Relaxed point defects in Mn2FeSbO6 (P21/c)

Each is one defect in a periodic cell, named by the atoms that it adds and removes. Nearby atoms may have rearranged, and its site needn't be the most stable one. Unless it was free, the lattice is the bulk crystal's, which may come from another functional.

One O vacancy (Fe8Mn16O47Sb8), relaxed in r2SCAN+U:
79
Lattice="10.4806 0.0161 0.0023 -5.184 5.3927 7.6652 -15.6811 -5.4151 7.6561" pbc="T T T"
O 5.85 0.353 1.922
Mn 2.679 -0.354 2.002
Mn -2.541 -0.272 1.983
O 0.659 0.321 1.963
O 4.295 -1.661 3.32
O -0.953 -1.635 3.291
O 3.627 1.032 3.268
O -1.59 1.047 3.364
Fe -2.606 -2.704 3.846
Sb 0.024 -0.008 3.833
Sb 5.257 0.01 3.812
Fe -2.591 2.695 3.855
O -3.571 -0.999 4.268
O 1.678 -1.036 4.263
O -4.257 1.644 4.324
O 1.04 1.576 4.414
O -1.987 -3.002 5.717
O -5.828 -0.323 5.692
O -0.605 -0.327 5.711
Mn 2.589 0.26 5.706
Mn 0.114 2.95 5.704
O -7.23 -3.033 5.798
Mn -5.154 -2.438 5.788
Mn 0.016 -2.448 5.762
Mn -2.669 0.209 5.784
O -1.929 2.409 5.797
O 3.282 2.364 5.793
Mn 5.31 2.954 5.755
O -8.774 -1.02 7.148
O -4.373 -3.693 7.233
O -3.504 -1.117 7.231
O -4.17 1.652 7.171
O -3.513 4.42 7.171
O 1.769 4.398 7.158
O -9.583 -3.649 7.286
O 0.988 1.775 7.266
Fe 0.191 5.344 7.633
Fe -5.229 -5.377 7.655
Sb -7.85 -2.7 7.666
Fe -10.418 -0.007 7.67
Fe -5.157 -0.039 7.679
Sb -7.789 2.678 7.669
Sb -2.581 2.747 7.652
Sb -13.029 -2.878 7.77
O -6.218 -1.663 8.134
O -6.151 3.697 8.101
O -6.93 -4.374 8.179
O -11.442 -1.549 8.244
O -6.822 1.035 8.186
O -1.543 1.172 8.213
O -1.045 3.938 8.224
Mn -15.753 -2.976 9.529
Mn -12.95 -0.289 9.503
Mn -10.479 2.443 9.496
Mn -5.26 2.412 9.549
O -8.431 3.026 9.532
O -3.223 2.986 9.541
Mn -10.45 -2.898 9.566
O -8.429 -2.368 9.553
Mn -7.719 -0.271 9.6
O -9.773 0.329 9.637
O -4.535 0.314 9.637
O -13.77 -2.341 9.664
O -16.605 -1.676 11.017
O -11.361 -1.684 11.036
O -6.801 1.011 11.024
O -12.096 0.957 11.061
Fe -13.06 -2.703 11.463
Sb -15.646 -0.02 11.508
Sb -10.413 -0.01 11.49
Fe -13.037 2.65 11.497
O -8.769 -1.032 11.959
O -14.683 1.617 12.049
O -9.452 1.631 12.03
O -14.07 -1.084 12.069
Mn -13.035 0.239 13.342
Mn -7.869 0.29 13.335
O -16.286 -0.297 13.413
O -11.021 -0.343 13.368
